Relaxed structures from a DFT study of RuCp2 adsorbed on bare α-MoO3(010)

They can include metastable forms and reference structures, such as a clean host or a free molecule. Learned potentials proposed many of the starting structures, and made any amorphous part.

A slab (C10H10Mo18O54Ru), relaxed in r2SCAN+rVV10 with the first 27 atoms held:
93
Lattice="11.0355 0 0 0 11.7096 0 0 0 27" pbc="T T F"
O 2.753 3.767 5
O 6.432 3.767 5
O 10.111 3.767 5
O 2.753 7.671 5
O 6.432 7.671 5
O 10.111 7.671 5
O 2.753 11.574 5
O 6.432 11.574 5
O 10.111 11.574 5
Mo 2.754 3.602 6.657
Mo 6.432 3.602 6.657
Mo 10.111 3.602 6.657
Mo 2.754 7.505 6.657
Mo 6.432 7.505 6.657
Mo 10.111 7.505 6.657
Mo 2.754 11.409 6.657
Mo 6.432 11.409 6.657
Mo 10.111 11.409 6.657
O 2.754 1.868 6.876
O 6.432 1.868 6.876
O 10.111 1.868 6.876
O 2.754 5.771 6.876
O 6.432 5.771 6.876
O 10.111 5.771 6.876
O 2.754 9.674 6.876
O 6.432 9.674 6.876
O 10.111 9.674 6.876
O 0.915 3.901 7.201
O 4.593 3.899 7.196
O 8.272 3.898 7.196
O 0.915 7.794 7.198
O 4.593 7.798 7.197
O 8.272 7.798 7.197
O 0.915 11.706 7.19
O 4.593 11.706 7.192
O 8.271 11.705 7.192
O 2.755 -0.001 9.021
O 6.432 0 9.027
O 2.753 3.908 9.025
O 6.432 3.906 9.026
O 10.112 3.907 9.026
O 2.752 7.805 9.037
O 6.432 7.802 9.031
O 10.113 7.805 9.035
O 10.11 11.708 9.021
O 0.914 2.015 9.327
O 4.593 2.021 9.342
O 8.272 2.02 9.343
O 0.914 9.834 9.316
O 4.593 9.829 9.338
O 8.271 9.829 9.338
O 0.914 5.923 9.418
O 4.589 5.924 9.374
O 8.276 5.924 9.373
Mo 0.915 0.275 9.557
Mo 4.593 0.278 9.564
Mo 8.272 0.278 9.564
Mo 0.915 4.169 9.568
Mo 4.594 4.177 9.568
Mo 8.271 4.177 9.568
Mo 0.914 8.097 9.57
Mo 4.595 8.089 9.569
Mo 8.27 8.089 9.568
O 0.914 0.12 11.22
O 4.586 0.121 11.225
O 8.279 0.12 11.225
O 0.917 3.949 11.226
O 4.59 3.998 11.228
O 8.273 4 11.228
O 0.914 7.996 11.239
O 4.596 7.952 11.234
O 8.27 7.95 11.233
H 2.73 6.007 11.953
H 10.14 6.001 11.971
C 2.744 5.982 13.031
C 10.139 5.972 13.049
H 2.748 3.793 13.484
H 10.157 3.781 13.494
H 10.144 8.14 13.592
H 2.725 8.152 13.566
C 2.75 4.81 13.844
C 10.15 4.797 13.857
C 2.738 7.123 13.887
C 10.143 7.109 13.91
Ru 0.93 5.95 14.246
C 2.75 5.226 15.21
C 10.161 5.207 15.225
C 2.742 6.656 15.237
C 10.157 6.637 15.258
H 2.751 4.575 16.07
H 10.174 4.553 16.083
H 2.736 7.274 16.121
H 10.167 7.251 16.144

A slab (C10H10Mo18O54Ru), relaxed in r2SCAN+rVV10 with the first 27 atoms held:
93
Lattice="11.0355 0 0 0 11.7096 0 0 0 27" pbc="T T F"
O 2.753 3.767 5
O 6.432 3.767 5
O 10.111 3.767 5
O 2.753 7.671 5
O 6.432 7.671 5
O 10.111 7.671 5
O 2.753 11.574 5
O 6.432 11.574 5
O 10.111 11.574 5
Mo 2.754 3.602 6.657
Mo 6.432 3.602 6.657
Mo 10.111 3.602 6.657
Mo 2.754 7.505 6.657
Mo 6.432 7.505 6.657
Mo 10.111 7.505 6.657
Mo 2.754 11.409 6.657
Mo 6.432 11.409 6.657
Mo 10.111 11.409 6.657
O 2.754 1.868 6.876
O 6.432 1.868 6.876
O 10.111 1.868 6.876
O 2.754 5.771 6.876
O 6.432 5.771 6.876
O 10.111 5.771 6.876
O 2.754 9.674 6.876
O 6.432 9.674 6.876
O 10.111 9.674 6.876
O 0.915 3.898 7.186
O 4.597 3.897 7.202
O 8.268 3.896 7.201
O 0.915 7.801 7.194
O 4.594 7.8 7.196
O 8.271 7.8 7.196
O 0.915 11.704 7.193
O 4.594 11.705 7.196
O 8.271 11.705 7.196
O 2.753 0.002 9.025
O 6.432 0 9.033
O 10.111 0.002 9.025
O 2.749 3.902 9.007
O 10.116 3.901 9.005
O 2.753 7.807 9.024
O 6.432 7.807 9.036
O 10.111 7.807 9.023
O 6.432 3.903 9.067
O 0.915 2.022 9.344
O 0.914 5.924 9.344
O 4.592 9.829 9.344
O 8.272 9.829 9.343
O 4.596 2.02 9.362
O 8.268 2.02 9.365
O 4.596 5.926 9.357
O 8.269 5.927 9.351
O 0.915 9.828 9.356
Mo 0.915 0.28 9.568
Mo 4.591 0.275 9.568
Mo 8.274 0.275 9.568
Mo 0.914 4.181 9.559
Mo 4.581 4.183 9.565
Mo 8.284 4.184 9.564
Mo 0.914 8.085 9.566
Mo 4.59 8.088 9.566
Mo 8.274 8.088 9.565
O 0.915 0.131 11.23
O 4.582 0.11 11.23
O 8.283 0.105 11.229
O 0.913 4.02 11.221
O 4.497 4.025 11.228
O 8.373 4.031 11.227
O 0.914 7.918 11.227
O 4.576 7.935 11.229
O 8.289 7.932 11.227
H 6.435 2.234 11.86
H 6.423 5.933 11.94
C 6.449 2.216 12.938
C 6.44 5.89 13.017
H 8.635 2.224 13.405
H 4.276 2.219 13.46
H 4.268 5.857 13.544
H 8.627 5.871 13.477
C 5.303 2.21 13.787
C 7.616 2.212 13.757
C 7.609 5.861 13.833
C 5.297 5.854 13.869
Ru 6.463 4.026 14.166
C 5.763 2.2 15.139
C 7.192 2.201 15.12
C 5.76 5.805 15.219
C 7.189 5.81 15.197
H 5.14 2.197 16.019
H 7.837 2.199 15.985
H 5.139 5.766 16.1
H 7.837 5.775 16.059

A slab (C10H10Mo18O54Ru), relaxed in r2SCAN+rVV10 with the first 27 atoms held:
93
Lattice="11.0355 0 0 0 11.7096 0 0 0 27" pbc="T T F"
O 2.753 3.767 5
O 6.432 3.767 5
O 10.111 3.767 5
O 2.753 7.671 5
O 6.432 7.671 5
O 10.111 7.671 5
O 2.753 11.574 5
O 6.432 11.574 5
O 10.111 11.574 5
Mo 2.754 3.602 6.657
Mo 6.432 3.602 6.657
Mo 10.111 3.602 6.657
Mo 2.754 7.505 6.657
Mo 6.432 7.505 6.657
Mo 10.111 7.505 6.657
Mo 2.754 11.409 6.657
Mo 6.432 11.409 6.657
Mo 10.111 11.409 6.657
O 2.754 1.868 6.876
O 6.432 1.868 6.876
O 10.111 1.868 6.876
O 2.754 5.771 6.876
O 6.432 5.771 6.876
O 10.111 5.771 6.876
O 2.754 9.674 6.876
O 6.432 9.674 6.876
O 10.111 9.674 6.876
O 0.914 3.898 7.196
O 4.593 3.897 7.193
O 8.272 3.898 7.196
O 0.911 7.8 7.202
O 4.593 7.801 7.186
O 8.275 7.8 7.202
O 0.914 11.704 7.196
O 4.593 11.705 7.193
O 8.272 11.703 7.196
O 2.755 0 9.023
O 6.432 0 9.023
O 10.111 0 9.036
O 2.754 3.905 9.025
O 6.432 3.905 9.025
O 10.111 3.903 9.033
O 2.759 7.805 9.006
O 6.427 7.805 9.006
O 10.111 7.807 9.066
O 0.915 2.023 9.344
O 8.271 2.023 9.343
O 4.593 5.925 9.343
O 4.593 9.828 9.344
O 4.593 2.022 9.356
O 0.911 5.924 9.362
O 8.275 5.923 9.361
O 0.912 9.83 9.354
O 8.274 9.829 9.355
Mo 0.917 0.282 9.566
Mo 4.593 0.278 9.567
Mo 8.269 0.282 9.565
Mo 0.917 4.178 9.568
Mo 4.593 4.183 9.568
Mo 8.27 4.178 9.568
Mo 0.926 8.086 9.564
Mo 4.593 8.085 9.559
Mo 8.259 8.086 9.564
O 0.932 0.127 11.228
O 4.593 0.113 11.228
O 8.254 0.128 11.228
O 0.926 4.013 11.23
O 4.593 4.035 11.23
O 8.261 4.013 11.229
O 1.012 7.931 11.227
O 4.593 7.924 11.221
O 8.174 7.929 11.227
H 10.113 6.136 11.874
H 10.11 9.835 11.932
C 10.114 6.124 12.951
C 10.107 9.797 13.01
H 1.259 6.14 13.444
H 7.935 6.125 13.448
H 1.25 9.782 13.509
H 7.926 9.768 13.497
C 0.236 6.128 13.785
C 8.958 6.12 13.787
C 0.225 9.774 13.847
C 8.948 9.767 13.841
Ru 10.109 7.941 14.17
C 9.402 6.119 15.145
C 10.831 6.124 15.143
C 9.386 9.726 15.199
C 10.815 9.731 15.203
H 0.43 6.129 16.015
H 8.768 6.12 16.018
H 0.411 9.701 16.077
H 8.749 9.693 16.069

A slab (C10H10Mo18O54Ru), relaxed in r2SCAN+rVV10 with the first 27 atoms held:
93
Lattice="11.0355 0 0 0 11.7096 0 0 0 27" pbc="T T F"
O 2.753 3.767 5
O 6.432 3.767 5
O 10.111 3.767 5
O 2.753 7.671 5
O 6.432 7.671 5
O 10.111 7.671 5
O 2.753 11.574 5
O 6.432 11.574 5
O 10.111 11.574 5
Mo 2.754 3.602 6.657
Mo 6.432 3.602 6.657
Mo 10.111 3.602 6.657
Mo 2.754 7.505 6.657
Mo 6.432 7.505 6.657
Mo 10.111 7.505 6.657
Mo 2.754 11.409 6.657
Mo 6.432 11.409 6.657
Mo 10.111 11.409 6.657
O 2.754 1.868 6.876
O 6.432 1.868 6.876
O 10.111 1.868 6.876
O 2.754 5.771 6.876
O 6.432 5.771 6.876
O 10.111 5.771 6.876
O 2.754 9.674 6.876
O 6.432 9.674 6.876
O 10.111 9.674 6.876
O 0.916 3.897 7.197
O 4.592 3.897 7.196
O 8.271 3.898 7.193
O 0.915 7.801 7.196
O 4.592 7.801 7.196
O 8.271 7.8 7.193
O 0.918 11.704 7.202
O 4.589 11.704 7.202
O 8.272 11.704 7.186
O 6.437 -0.001 9.005
O 10.106 -0.001 9.007
O 2.754 3.904 9.037
O 6.433 3.904 9.023
O 10.11 3.904 9.023
O 2.754 7.806 9.033
O 6.433 7.809 9.025
O 10.11 7.809 9.025
O 2.754 0.001 9.066
O 8.271 2.022 9.344
O 0.914 5.926 9.345
O 4.594 5.926 9.343
O 8.272 9.829 9.342
O 0.917 2.023 9.355
O 4.59 2.023 9.355
O 8.272 5.925 9.355
O 0.918 9.827 9.361
O 4.59 9.827 9.362
Mo 0.903 0.28 9.565
Mo 4.605 0.28 9.564
Mo 8.272 0.279 9.558
Mo 0.912 4.185 9.566
Mo 4.596 4.186 9.566
Mo 8.271 4.182 9.566
Mo 0.913 8.082 9.568
Mo 4.595 8.082 9.568
Mo 8.272 8.087 9.567
O 0.819 0.123 11.228
O 4.693 0.123 11.227
O 8.271 0.118 11.221
O 0.897 4.029 11.229
O 4.611 4.031 11.229
O 8.271 4.016 11.227
O 0.903 7.918 11.23
O 4.605 7.916 11.229
O 8.271 7.938 11.23
H 2.753 2.029 11.931
H 2.756 10.04 11.877
C 2.764 1.993 13.008
C 2.765 10.029 12.954
H 4.95 10.037 13.43
H 0.589 1.968 13.522
H 4.948 1.974 13.482
H 0.59 10.039 13.468
C 3.928 1.968 13.832
C 1.616 10.03 13.799
C 3.929 10.03 13.779
C 1.615 1.965 13.853
Ru 2.777 0.138 14.171
C 3.499 10.028 15.14
C 2.069 1.926 15.206
C 3.499 1.927 15.193
C 2.07 10.029 15.153
H 1.443 10.033 16.031
H 4.141 10.032 16.007
H 1.443 1.894 16.084
H 4.141 1.898 16.059

A slab (C10H10Mo18O54Ru, net moment 0.9 μB), relaxed in r2SCAN+rVV10 with the first 27 atoms held:
93
Lattice="11.0355 0 0 0 11.7096 0 0 0 27" pbc="T T F"
O 2.753 3.767 5
O 6.432 3.767 5
O 10.111 3.767 5
O 2.753 7.671 5
O 6.432 7.671 5
O 10.111 7.671 5
O 2.753 11.574 5
O 6.432 11.574 5
O 10.111 11.574 5
Mo 2.754 3.602 6.657
Mo 6.432 3.602 6.657
Mo 10.111 3.602 6.657
Mo 2.754 7.505 6.657
Mo 6.432 7.505 6.657
Mo 10.111 7.505 6.657
Mo 2.754 11.409 6.657
Mo 6.432 11.409 6.657
Mo 10.111 11.409 6.657
O 2.754 1.868 6.876
O 6.432 1.868 6.876
O 10.111 1.868 6.876
O 2.754 5.771 6.876
O 6.432 5.771 6.876
O 10.111 5.771 6.876
O 2.754 9.674 6.876
O 6.432 9.674 6.876
O 10.111 9.674 6.876
O 0.915 3.901 7.2
O 4.593 3.898 7.197
O 8.272 3.898 7.196
O 0.915 7.795 7.199
O 4.593 7.797 7.197
O 8.272 7.797 7.197
O 0.915 11.706 7.19
O 4.593 11.705 7.192
O 8.271 11.705 7.192
O 2.755 0.003 9.02
O 6.432 0.003 9.026
O 10.11 0.003 9.02
O 2.752 3.91 9.024
O 6.432 3.911 9.029
O 10.113 3.91 9.023
O 2.752 7.808 9.032
O 6.432 7.806 9.028
O 10.113 7.808 9.031
O 0.914 2.016 9.333
O 4.593 2.02 9.346
O 8.272 2.02 9.346
O 0.915 9.833 9.32
O 4.593 9.826 9.342
O 8.272 9.826 9.342
O 0.915 5.921 9.411
O 4.587 5.921 9.375
O 8.277 5.921 9.374
Mo 0.915 0.273 9.558
Mo 4.593 0.273 9.565
Mo 8.272 0.273 9.565
Mo 0.915 4.165 9.567
Mo 4.593 4.17 9.57
Mo 8.272 4.17 9.569
Mo 0.914 8.094 9.563
Mo 4.595 8.083 9.568
Mo 8.27 8.082 9.568
O 0.915 0.118 11.222
O 4.585 0.119 11.228
O 8.28 0.119 11.227
O 0.914 3.958 11.228
O 4.581 3.999 11.233
O 8.284 4 11.232
O 4.593 7.945 11.234
O 8.272 7.944 11.233
O 0.913 7.987 11.234
H 2.71 6.013 11.944
H 10.153 6.011 11.951
C 2.733 6.013 13.021
C 10.135 6.011 13.028
H 2.727 3.836 13.521
H 10.145 3.834 13.528
H 2.722 8.194 13.506
H 10.147 8.192 13.513
C 2.737 4.859 13.86
C 10.135 4.858 13.867
C 2.735 7.172 13.852
C 10.136 7.171 13.859
Ru 0.919 6.016 14.242
C 2.742 5.306 15.216
C 10.135 5.304 15.223
C 2.74 6.736 15.212
C 10.135 6.734 15.219
H 2.738 4.675 16.091
H 10.143 4.673 16.098
H 2.736 7.374 16.081
H 10.143 7.372 16.089

A slab (C10H10Mo18O54Ru), relaxed in r2SCAN+rVV10 with the first 27 atoms held:
93
Lattice="11.0355 0 0 0 11.7096 0 0 0 27" pbc="T T F"
O 2.753 3.767 5
O 6.432 3.767 5
O 10.111 3.767 5
O 2.753 7.671 5
O 6.432 7.671 5
O 10.111 7.671 5
O 2.753 11.574 5
O 6.432 11.574 5
O 10.111 11.574 5
Mo 2.754 3.602 6.657
Mo 6.432 3.602 6.657
Mo 10.111 3.602 6.657
Mo 2.754 7.505 6.657
Mo 6.432 7.505 6.657
Mo 10.111 7.505 6.657
Mo 2.754 11.409 6.657
Mo 6.432 11.409 6.657
Mo 10.111 11.409 6.657
O 2.754 1.868 6.876
O 6.432 1.868 6.876
O 10.111 1.868 6.876
O 2.754 5.771 6.876
O 6.432 5.771 6.876
O 10.111 5.771 6.876
O 2.754 9.674 6.876
O 6.432 9.674 6.876
O 10.111 9.674 6.876
O 0.915 3.897 7.196
O 4.592 3.897 7.196
O 8.271 3.896 7.193
O 0.918 7.8 7.201
O 4.59 7.8 7.201
O 8.271 7.8 7.186
O 0.916 11.703 7.197
O 4.592 11.704 7.197
O 8.271 11.704 7.193
O 2.754 0.002 9.033
O 6.432 0.002 9.023
O 10.111 0.002 9.023
O 2.754 3.905 9.031
O 6.432 3.908 9.025
O 10.111 3.908 9.026
O 6.436 7.808 9.006
O 10.107 7.809 9.007
O 2.754 7.808 9.056
O 8.271 5.923 9.347
O 8.271 9.823 9.348
O 0.914 2.02 9.354
O 4.593 2.02 9.353
O 8.271 2.018 9.36
O 0.918 5.921 9.36
O 4.589 5.921 9.36
O 0.918 9.824 9.354
O 4.589 9.825 9.355
Mo 0.912 0.275 9.566
Mo 4.596 0.276 9.566
Mo 8.272 0.271 9.569
Mo 0.913 4.172 9.57
Mo 4.595 4.172 9.569
Mo 8.272 4.177 9.57
Mo 0.903 8.078 9.559
Mo 4.604 8.078 9.559
Mo 8.271 8.077 9.562
O 0.901 0.114 11.23
O 4.607 0.115 11.23
O 8.272 0.108 11.23
O 0.906 4.018 11.234
O 4.601 4.018 11.234
O 8.272 4.032 11.234
O 0.838 7.924 11.226
O 4.672 7.923 11.226
O 8.271 7.921 11.226
H 2.753 6.149 11.899
H 2.752 9.831 11.955
C 2.756 6.126 12.976
C 2.757 9.808 13.032
H 0.578 6.143 13.472
H 4.937 6.136 13.462
H 0.58 9.782 13.531
H 4.939 9.78 13.512
C 1.601 6.13 13.812
C 3.915 6.126 13.806
C 1.604 9.779 13.869
C 3.918 9.779 13.859
Ru 2.763 7.947 14.196
C 2.047 6.128 15.168
C 3.477 6.125 15.165
C 2.052 9.737 15.225
C 3.483 9.737 15.219
H 1.414 6.136 16.042
H 4.114 6.13 16.036
H 1.421 9.702 16.099
H 4.122 9.703 16.087
